Relaxed structures from a DFT study of these cases:
- the reaction Al* + TMEDA(g) → Al(TMEDA)* (TMEDA = tetramethylethylenediamine) at a top Al atom (originally bonded to 3 F and 3 O) on fluorinated α-Al2O3(0001), with 10.2 F per nm²
- the reaction Al(TMEDA)* + 3 F* → Al vacancy + AlF3(TMEDA)(g) (TMEDA = tetramethylethylenediamine) at a top Al atom (originally bonded to 3 F and 3 O) on fluorinated α-Al2O3(0001), with 10.2 F per nm²
- the reaction Al* + 3 F* → Al vacancy + AlF3(g) at a top Al atom (originally bonded to 3 F and 3 O) on fluorinated α-Al2O3(0001), with 10.2 F per nm²
- the reaction Al* + 3 F* + TMEDA(g) → Al vacancy + AlF3(TMEDA)(g) (TMEDA = tetramethylethylenediamine) at a top Al atom (originally bonded to 3 F and 3 O) on fluorinated α-Al2O3(0001), with 10.2 F per nm²
- a top Al atom (originally bonded to 3 F and 3 O) carrying 1 TMEDA (TMEDA = tetramethylethylenediamine) on fluorinated α-Al2O3(0001), with 10.2 F per nm²

They can include metastable forms and reference structures, such as a clean host or a free molecule. Learned potentials proposed many of the starting structures, and made any amorphous part.

A slab (Al56C6F28H16N2O70), relaxed in r2SCAN+rVV10 with the first 42 atoms held:
178
Lattice="12.5758 0 0 -6.2879 10.891 0 0 0 30" pbc="T T F"
F 8.126 1.446 6.001
F 3.639 3.002 6.001
F -0.848 4.56 6
F 7.23 6.113 6.001
F 2.74 7.672 6
F -1.755 9.225 6
F 6.331 10.783 6
Al 0.031 0.167 7.603
Al 8.114 1.724 7.604
Al 3.624 3.28 7.603
Al -0.867 4.836 7.604
Al 7.217 6.391 7.604
Al 2.726 7.947 7.604
Al -1.766 9.503 7.603
F 8.436 0.029 8.319
F 3.944 1.584 8.319
F -0.547 3.14 8.318
F 7.538 4.697 8.318
F 3.046 6.253 8.318
F -1.445 7.808 8.318
F 6.639 9.364 8.318
O 11.106 0.622 8.385
O 1.325 1.072 8.357
O 6.614 2.178 8.385
O 9.409 2.628 8.357
O 2.123 3.734 8.385
O 4.918 4.184 8.357
O -2.368 5.29 8.385
O 0.427 5.74 8.357
O 5.716 6.846 8.385
O -4.065 7.295 8.357
O 1.225 8.402 8.385
O 4.02 8.852 8.357
O -3.267 9.957 8.384
O -0.472 10.407 8.357
Al 5.508 1.033 9.221
Al 1.017 2.589 9.221
Al 9.102 4.145 9.221
Al 4.61 5.701 9.221
Al 0.118 7.257 9.221
Al -4.372 8.813 9.221
Al 3.712 10.369 9.221
Al 2.659 0.471 9.542
Al 10.748 2.026 9.542
Al 6.259 3.58 9.547
Al 1.762 5.142 9.54
Al -2.73 6.688 9.539
Al 5.357 8.251 9.541
Al 0.876 9.812 9.54
O 4.289 0.113 10.481
O 6.807 0.53 10.49
O 9.619 0.905 10.461
O -0.196 1.674 10.463
O 2.329 2.089 10.481
O 5.116 2.451 10.484
O 7.874 3.225 10.466
O 10.408 3.645 10.478
O 0.631 4.018 10.48
O 3.378 4.776 10.473
O 5.91 5.19 10.49
O 8.707 5.569 10.473
O -1.097 6.334 10.468
O 1.425 6.754 10.486
O 4.225 7.12 10.466
O 6.99 7.881 10.466
O -3.064 8.295 10.479
O -0.265 8.685 10.468
O 2.497 9.446 10.453
O 5.026 9.861 10.477
O -4.757 10.236 10.474
Al 0.006 0.012 11.316
Al 8.105 1.567 11.307
Al 3.604 3.122 11.265
Al -0.896 4.673 11.298
Al 7.192 6.226 11.31
Al 2.719 7.804 11.298
Al -1.781 9.339 11.265
Al 0.844 2.605 11.822
Al 8.963 4.145 11.822
Al 4.48 5.708 11.826
Al 0.007 7.245 11.808
Al -4.514 8.792 11.803
Al 3.618 10.386 11.818
Al 5.378 1.039 11.856
O 8.369 0.142 12.589
O 11.215 0.509 12.616
O 1.135 0.983 12.633
O 9.186 2.519 12.625
O 4.687 4.034 12.626
O -2.324 5.197 12.625
O 2.964 6.371 12.637
O 5.776 6.731 12.634
O -1.497 7.912 12.649
O 1.286 8.284 12.622
O 3.805 8.727 12.627
O 6.578 9.461 12.64
O -3.17 9.811 12.592
O 3.812 1.66 12.715
O 6.669 2.048 12.667
O -0.65 3.257 12.673
O 2.136 3.599 12.701
O 7.45 4.804 12.67
O 0.214 5.603 12.658
O 8.3 7.159 12.667
O -0.674 10.275 12.692
Al 2.644 0.445 13.51
Al 1.01 9.895 13.505
Al 6.335 3.643 13.613
Al 1.84 5.28 13.584
Al -2.661 6.798 13.574
Al 5.4 8.354 13.615
Al 10.759 2.064 13.696
Al 3.514 3.17 13.831
Al -1.832 9.324 13.846
Al 12.536 0.002 13.936
Al 8.093 1.571 13.922
Al -1.02 4.678 13.87
Al 7.048 6.219 13.911
Al 2.638 7.802 13.918
F 6.966 0.377 14.646
O -0.322 1.572 14.745
F 5.01 2.639 14.737
O 3.178 4.685 14.742
F 4.186 7.299 14.72
O -2.964 8.247 14.746
O 2.28 9.333 14.737
O 5.099 9.777 14.744
O -4.739 10.488 14.748
F -2.247 10.835 14.701
O 9.592 1.086 14.76
O 7.658 3.076 14.784
O 10.489 3.586 14.781
F 0.588 4.165 14.826
O 5.972 5.068 14.783
F 8.646 5.688 14.812
O -1.313 6.209 14.752
O 1.48 6.679 14.754
O 6.788 7.749 14.778
F -0.343 8.843 14.839
O 2.626 2.109 15.181
Al -4.53 8.837 15.282
Al 3.567 10.363 15.428
Al 0.88 2.515 15.503
Al 8.96 3.967 15.509
Al -0.032 7.14 15.48
Al 4.507 5.287 15.725
Al 4.098 2.019 16.365
F 5.417 1.053 16.627
F 4.374 3.697 16.823
F 0.602 2.775 17.108
F 8.882 4.322 17.118
F 4.565 6.257 17.066
F -0.188 7.363 17.106
H -2.64 9.829 17.089
F 3.649 10.325 17.088
H 1.61 0.618 17.173
H 7.871 6.725 17.179
H -3.017 7.298 17.247
N -4.493 8.834 17.241
H 6.073 8.222 17.426
H 6.282 9.971 17.462
C -4.03 7.461 17.614
C 6.709 9.027 17.794
C -3.487 9.813 17.782
C 2.244 0.329 18.007
N 3.316 1.374 18.173
H 1.944 2.991 18.432
H 4.922 0.002 18.547
H -4.048 7.354 18.701
H -3.119 9.406 18.727
H 1.62 0.344 18.905
H 6.741 8.991 18.886
C 4.419 0.832 19.027
C 2.768 2.528 18.956
H 3.569 3.248 19.104
H 5.152 1.62 19.181
H 2.425 2.164 19.927
H 3.999 0.534 19.992

A slab (Al56C6F28H16N2O70), relaxed in r2SCAN+rVV10 with the first 42 atoms held:
178
Lattice="12.5758 0 0 -6.2879 10.891 0 0 0 30" pbc="T T F"
F 8.126 1.446 6.001
F 3.639 3.002 6.001
F -0.848 4.56 6
F 7.23 6.113 6.001
F 2.74 7.672 6
F -1.755 9.225 6
F 6.331 10.783 6
Al 0.031 0.167 7.603
Al 8.114 1.724 7.604
Al 3.624 3.28 7.603
Al -0.867 4.836 7.604
Al 7.217 6.391 7.604
Al 2.726 7.947 7.604
Al -1.766 9.503 7.603
F 8.436 0.029 8.319
F 3.944 1.584 8.319
F -0.547 3.14 8.318
F 7.538 4.697 8.318
F 3.046 6.253 8.318
F -1.445 7.808 8.318
F 6.639 9.364 8.318
O 11.106 0.622 8.385
O 1.325 1.072 8.357
O 6.614 2.178 8.385
O 9.409 2.628 8.357
O 2.123 3.734 8.385
O 4.918 4.184 8.357
O -2.368 5.29 8.385
O 0.427 5.74 8.357
O 5.716 6.846 8.385
O -4.065 7.295 8.357
O 1.225 8.402 8.385
O 4.02 8.852 8.357
O -3.267 9.957 8.384
O -0.472 10.407 8.357
Al 5.508 1.033 9.221
Al 1.017 2.589 9.221
Al 9.102 4.145 9.221
Al 4.61 5.701 9.221
Al 0.118 7.257 9.221
Al -4.372 8.813 9.221
Al 3.712 10.369 9.221
Al 2.657 0.471 9.544
Al 10.75 2.025 9.542
Al 6.256 3.581 9.545
Al 1.764 5.136 9.544
Al -2.728 6.69 9.539
Al 5.359 8.253 9.543
Al 0.873 9.811 9.539
O 4.293 0.113 10.47
O 6.809 0.53 10.488
O 9.615 0.903 10.461
O -0.205 1.678 10.457
O 2.326 2.085 10.477
O 5.12 2.457 10.481
O 7.874 3.228 10.465
O 10.406 3.646 10.483
O 0.626 4.017 10.477
O 3.392 4.772 10.477
O 5.913 5.191 10.497
O 8.712 5.573 10.472
O -1.097 6.331 10.472
O 1.425 6.748 10.487
O 4.226 7.12 10.468
O 6.989 7.883 10.466
O -3.064 8.299 10.481
O -0.268 8.683 10.468
O 2.494 9.443 10.46
O 5.02 9.862 10.481
O -4.761 10.234 10.47
Al 0.004 0.021 11.319
Al 8.105 1.569 11.297
Al 3.598 3.108 11.288
Al -0.891 4.668 11.307
Al 7.2 6.238 11.303
Al 2.718 7.794 11.292
Al -1.786 9.347 11.263
Al 5.375 1.039 11.843
Al 0.849 2.601 11.825
Al 8.979 4.145 11.813
Al 4.482 5.696 11.826
Al -0.003 7.239 11.807
Al -4.509 8.817 11.813
Al 3.608 10.38 11.82
O 8.352 0.139 12.599
O 11.191 0.501 12.625
O 1.099 0.967 12.608
O 9.181 2.515 12.621
O 2.167 3.625 12.642
O -2.318 5.194 12.632
O 2.968 6.361 12.643
O 5.772 6.729 12.641
O -1.507 7.911 12.648
O 1.279 8.274 12.62
O 3.795 8.713 12.638
O 6.56 9.454 12.633
O -3.179 9.845 12.605
O 3.855 1.671 12.684
O 6.668 2.049 12.665
O -0.646 3.248 12.685
O 4.706 4.023 12.67
O 7.466 4.822 12.654
O 0.214 5.596 12.668
O 8.298 7.171 12.673
O -0.671 10.274 12.681
Al 6.357 3.676 13.546
Al 0.985 9.887 13.498
Al 2.617 0.543 13.583
Al 1.847 5.25 13.576
Al -2.658 6.791 13.578
Al 5.408 8.358 13.593
Al 10.75 2.053 13.711
Al -1.867 9.332 13.825
Al 8.085 1.577 13.904
Al 3.488 3.12 13.867
Al -1.015 4.658 13.889
Al 7.056 6.228 13.911
Al 2.615 7.795 13.903
Al 6.231 10.884 13.94
F 6.932 0.397 14.684
F 4.161 7.23 14.74
O 2.253 9.324 14.735
O 5.069 9.752 14.74
O -4.765 10.45 14.736
F -2.182 10.824 14.711
O 9.556 1.082 14.768
O -0.384 1.54 14.786
O 2.449 1.996 14.782
O 7.641 3.092 14.754
O 10.464 3.58 14.781
O 3.178 4.646 14.764
O 5.963 5.06 14.772
F 8.638 5.693 14.809
O -1.312 6.197 14.762
O 1.485 6.657 14.757
O 6.774 7.743 14.792
O -2.961 8.236 14.761
F -0.341 8.835 14.8
F 5.05 2.48 14.889
F 0.563 4.125 14.868
Al -4.53 8.825 15.29
Al 3.545 10.357 15.42
Al 0.91 2.429 15.487
Al 8.943 3.97 15.515
Al -0.029 7.134 15.465
Al 4.475 5.46 15.635
H 2.96 0.317 16.36
Al 5.23 2.329 16.63
H -0.653 10.188 16.643
F 4.428 3.787 16.926
F 4.597 6.319 17.05
F 1.005 2.53 17.139
F 8.906 4.379 17.111
F -0.174 7.475 17.076
F 3.559 10.306 17.083
F 6.751 2.368 17.245
N -4.496 8.959 17.258
H -5.774 10.662 17.334
C 3.168 0.195 17.413
H -3.639 7.014 17.387
H 7.152 7.062 17.392
H -2.428 9.019 17.395
H 5.972 9.101 17.372
C -0.648 10.656 17.62
N 4.541 0.793 17.693
C 6.844 9.648 17.728
H 6.594 0.261 17.774
C 8.059 7.548 17.752
C -3.254 9.606 17.795
H 2.452 0.814 17.952
H -0.785 9.9 18.391
H 8.06 7.54 18.844
H 6.834 9.674 18.821
H -3.264 9.471 18.883
C 4.535 1.356 19.084
H 3.793 2.151 19.146
H 5.525 1.748 19.314
H 4.289 0.565 19.794

A slab (Al56C6F28H16N2O70), relaxed in r2SCAN+rVV10 with the first 42 atoms held:
178
Lattice="12.5758 0 0 -6.2879 10.891 0 0 0 30" pbc="T T F"
F 8.126 1.446 6.001
F 3.639 3.002 6.001
F -0.848 4.56 6
F 7.23 6.113 6.001
F 2.74 7.672 6
F -1.755 9.225 6
F 6.331 10.783 6
Al 0.031 0.167 7.603
Al 8.114 1.724 7.604
Al 3.624 3.28 7.603
Al -0.867 4.836 7.604
Al 7.217 6.391 7.604
Al 2.726 7.947 7.604
Al -1.766 9.503 7.603
F 8.436 0.029 8.319
F 3.944 1.584 8.319
F -0.547 3.14 8.318
F 7.538 4.697 8.318
F 3.046 6.253 8.318
F -1.445 7.808 8.318
F 6.639 9.364 8.318
O 11.106 0.622 8.385
O 1.325 1.072 8.357
O 6.614 2.178 8.385
O 9.409 2.628 8.357
O 2.123 3.734 8.385
O 4.918 4.184 8.357
O -2.368 5.29 8.385
O 0.427 5.74 8.357
O 5.716 6.846 8.385
O -4.065 7.295 8.357
O 1.225 8.402 8.385
O 4.02 8.852 8.357
O -3.267 9.957 8.384
O -0.472 10.407 8.357
Al 5.508 1.033 9.221
Al 1.017 2.589 9.221
Al 9.102 4.145 9.221
Al 4.61 5.701 9.221
Al 0.118 7.257 9.221
Al -4.372 8.813 9.221
Al 3.712 10.369 9.221
Al 2.669 0.477 9.542
Al 10.751 2.033 9.537
Al 6.249 3.582 9.546
Al -2.726 6.692 9.538
Al 5.359 8.246 9.537
Al 0.869 9.807 9.538
Al 1.763 5.133 9.551
O 4.3 0.104 10.473
O 6.817 0.517 10.486
O 9.616 0.903 10.467
O -0.204 1.672 10.466
O 2.324 2.083 10.491
O 5.12 2.45 10.477
O 7.878 3.227 10.454
O 10.414 3.646 10.484
O 0.623 4.012 10.485
O 3.38 4.781 10.466
O 5.912 5.197 10.472
O 8.715 5.571 10.471
O -1.106 6.338 10.469
O 1.421 6.754 10.49
O 4.219 7.125 10.467
O 6.987 7.891 10.459
O -3.061 8.305 10.482
O -0.263 8.685 10.477
O 2.499 9.439 10.468
O 5.02 9.861 10.486
O -4.75 10.239 10.466
Al 0.028 0.015 11.285
Al 8.087 1.575 11.281
Al 3.605 3.125 11.329
Al -0.892 4.688 11.316
Al 7.185 6.23 11.293
Al 2.715 7.777 11.297
Al -1.779 9.343 11.282
Al 5.378 1.043 11.848
Al 0.889 2.604 11.84
Al 8.946 4.176 11.814
Al 4.465 5.688 11.825
Al -0.004 7.244 11.819
Al -4.487 8.798 11.807
Al 3.599 10.357 11.793
O 8.39 0.141 12.632
O 11.198 0.499 12.609
O 1.078 0.952 12.649
O 6.698 2.038 12.64
O 9.193 2.533 12.6
O 4.686 4.052 12.619
O 7.428 4.802 12.635
O 0.2 5.606 12.639
O 5.765 6.74 12.611
O 8.303 7.153 12.627
O 1.285 8.301 12.639
O 6.587 9.475 12.627
O -3.186 9.845 12.613
O 3.857 1.662 12.66
O -0.639 3.227 12.697
O 2.177 3.601 12.662
O -2.308 5.142 12.671
O 2.96 6.36 12.672
O -1.506 7.911 12.659
O 3.805 8.71 12.653
O -0.67 10.279 12.709
Al 10.755 2.077 13.449
Al 2.678 0.538 13.543
Al 5.46 8.338 13.541
Al 0.976 9.905 13.519
Al 6.265 3.654 13.625
Al 1.802 5.202 13.646
Al -2.67 6.771 13.602
Al 8.066 1.62 13.885
Al -0.969 4.654 13.944
Al 7.098 6.22 13.876
Al 2.609 7.785 13.896
Al -1.876 9.314 13.867
Al 6.23 10.876 13.897
Al 3.486 3.074 13.953
F 7.018 0.401 14.702
O 9.67 1.143 14.7
F 5.077 2.72 14.7
O 7.66 3.105 14.743
O 5.985 5.131 14.742
F 8.693 5.68 14.689
O 6.782 7.753 14.722
O -2.999 8.223 14.725
O 5.09 9.724 14.697
F -2.227 10.79 14.74
O 2.433 1.888 14.782
F 0.572 4.298 14.767
O 3.174 4.635 14.782
O -1.319 6.199 14.78
O 1.493 6.697 14.761
F 4.149 7.24 14.84
O 2.294 9.33 14.787
O 10.516 3.512 14.949
F -0.333 8.834 14.851
O -4.794 10.468 14.861
O -0.39 1.483 14.977
Al 3.604 10.359 15.292
Al -4.534 8.738 15.434
Al 4.479 5.544 15.486
Al -0.025 7.123 15.484
Al 8.832 3.961 15.691
Al 1.348 1.094 15.931
Al 10.829 1.975 16.131
H 4.377 1.95 16.652
H 0.964 3.268 16.688
F 10.322 0.234 16.826
F 9.278 2.555 16.83
H 3.33 3.362 16.899
F 8.402 4.911 16.99
F 0.297 0.447 17.121
H -1.18 4.913 17.071
F 4.396 5.693 17.126
F -0.053 7.262 17.127
F -4.482 8.76 17.086
C 3.681 2.428 17.333
N 2.535 1.526 17.575
H -2.51 10.717 17.563
C 0.67 3.173 17.744
N -0.832 2.931 17.778
C -1.418 4.302 17.939
H 0.83 4.178 18.135
H 10.084 4.249 18.065
C 3.052 0.297 18.225
H 4.181 2.648 18.281
H -4.051 10.493 18.402
C 1.587 2.206 18.5
H -0.979 4.775 18.819
H 11.632 1.124 18.899
H 1.023 1.44 19.014
H 10.235 2.202 19.035
C 11.321 2.16 18.984
H 3.549 0.562 19.164
H 2.172 2.755 19.243
H -0.84 2.618 19.886

A slab (Al56C6F28H16N2O70), relaxed in r2SCAN+rVV10 with the first 42 atoms held:
178
Lattice="12.5758 0 0 -6.2879 10.891 0 0 0 30" pbc="T T F"
F 8.126 1.446 6.001
F 3.639 3.002 6.001
F -0.848 4.56 6
F 7.23 6.113 6.001
F 2.74 7.672 6
F -1.755 9.225 6
F 6.331 10.783 6
Al 0.031 0.167 7.603
Al 8.114 1.724 7.604
Al 3.624 3.28 7.603
Al -0.867 4.836 7.604
Al 7.217 6.391 7.604
Al 2.726 7.947 7.604
Al -1.766 9.503 7.603
F 8.436 0.029 8.319
F 3.944 1.584 8.319
F -0.547 3.14 8.318
F 7.538 4.697 8.318
F 3.046 6.253 8.318
F -1.445 7.808 8.318
F 6.639 9.364 8.318
O 11.106 0.622 8.385
O 1.325 1.072 8.357
O 6.614 2.178 8.385
O 9.409 2.628 8.357
O 2.123 3.734 8.385
O 4.918 4.184 8.357
O -2.368 5.29 8.385
O 0.427 5.74 8.357
O 5.716 6.846 8.385
O -4.065 7.295 8.357
O 1.225 8.402 8.385
O 4.02 8.852 8.357
O -3.267 9.957 8.384
O -0.472 10.407 8.357
Al 5.508 1.033 9.221
Al 1.017 2.589 9.221
Al 9.102 4.145 9.221
Al 4.61 5.701 9.221
Al 0.118 7.257 9.221
Al -4.372 8.813 9.221
Al 3.712 10.369 9.221
Al 2.67 0.476 9.543
Al 10.752 2.031 9.538
Al 6.247 3.583 9.543
Al -2.726 6.694 9.536
Al 5.358 8.247 9.54
Al 0.869 9.805 9.538
Al 1.764 5.132 9.554
O 7.874 3.232 10.446
O 4.302 0.102 10.47
O 6.818 0.515 10.483
O 9.618 0.906 10.474
O -0.203 1.668 10.475
O 2.322 2.081 10.494
O 5.122 2.449 10.473
O 10.416 3.644 10.484
O 0.621 4.008 10.487
O 3.382 4.778 10.467
O 5.912 5.198 10.47
O 8.714 5.574 10.469
O -1.106 6.337 10.466
O 1.422 6.753 10.489
O 4.22 7.127 10.466
O 6.987 7.895 10.458
O -3.061 8.303 10.478
O -0.261 8.682 10.474
O 2.5 9.441 10.467
O 5.019 9.869 10.494
O -4.749 10.243 10.471
Al 0.033 0.014 11.298
Al 8.077 1.578 11.274
Al 3.608 3.122 11.332
Al -0.894 4.692 11.31
Al 7.181 6.234 11.295
Al 2.717 7.777 11.299
Al -1.777 9.339 11.281
Al 5.381 1.037 11.844
Al 0.896 2.602 11.846
Al 8.932 4.192 11.803
Al 4.468 5.687 11.827
Al 0.002 7.239 11.819
Al -4.487 8.797 11.81
Al 3.601 10.358 11.797
O 8.391 0.142 12.635
O 11.204 0.519 12.645
O 3.868 1.663 12.65
O 6.691 2.032 12.638
O 9.156 2.543 12.574
O 4.692 4.051 12.62
O 7.425 4.804 12.632
O 0.202 5.594 12.631
O 5.769 6.741 12.608
O 8.309 7.15 12.623
O 1.291 8.297 12.634
O 6.581 9.479 12.626
O -3.179 9.837 12.604
O 1.079 0.961 12.684
O -0.639 3.201 12.715
O 2.187 3.597 12.664
O -2.303 5.128 12.666
O 2.962 6.36 12.666
O -1.501 7.901 12.654
O 3.81 8.714 12.652
O -0.664 10.271 12.7
Al 10.674 2.109 13.396
Al 2.713 0.533 13.531
Al 5.461 8.331 13.549
Al 0.977 9.894 13.521
Al 6.266 3.654 13.633
Al 1.816 5.198 13.649
Al -2.662 6.762 13.601
Al 8.049 1.606 13.886
Al -0.955 4.645 13.94
Al 7.102 6.219 13.879
Al 2.617 7.782 13.898
Al -1.866 9.302 13.867
Al 6.236 10.863 13.925
Al 3.519 3.086 13.963
F 7.021 0.391 14.705
O 9.696 1.155 14.683
F 5.091 2.722 14.715
O 7.669 3.101 14.726
F 0.588 4.279 14.744
O 5.99 5.133 14.743
F 8.708 5.669 14.676
O 6.797 7.756 14.715
O -2.985 8.209 14.724
O 5.092 9.72 14.707
F -2.219 10.783 14.714
O 2.495 1.89 14.784
O 3.189 4.642 14.784
O -1.308 6.186 14.776
O 1.496 6.693 14.752
F 4.164 7.243 14.816
F -0.32 8.824 14.838
O 2.302 9.331 14.782
O -4.783 10.444 14.843
O 10.534 3.478 14.933
O -0.286 1.363 15.286
Al 3.604 10.368 15.288
Al -4.511 8.724 15.447
Al 4.488 5.54 15.512
Al -0.017 7.112 15.492
Al 8.816 3.956 15.697
Al 1.419 1.083 15.849
Al 10.826 2 16.198
F 10.313 0.251 16.812
F 9.251 2.567 16.83
H 0.783 3.807 16.806
H -1.449 4.888 16.9
F 8.313 4.918 16.955
F 4.41 5.811 17.13
F -0.035 7.249 17.13
F -4.513 8.75 17.092
F 1.884 0.76 17.395
N -0.904 3.04 17.829
C 0.553 3.328 17.756
H 1.132 2.425 17.891
C -1.546 4.397 17.866
H 9.987 4.323 18.146
H 0.827 4.02 18.557
H -1.02 5.014 18.596
H 6.445 8.969 19.06
H 4.128 9.414 19.056
N 5.607 10.887 19.116
H 9.79 0.159 19.242
H 10.273 2.212 19.166
C -1.239 2.451 19.189
H -4.963 10.274 19.183
C 6.638 9.935 19.523
C 4.308 10.378 19.533
H 0.652 1.499 19.607
C -0.413 1.289 19.713
H -1.112 3.274 19.901
H 6.653 9.805 20.62
H 4.262 10.233 20.627
H -0.607 1.268 20.806
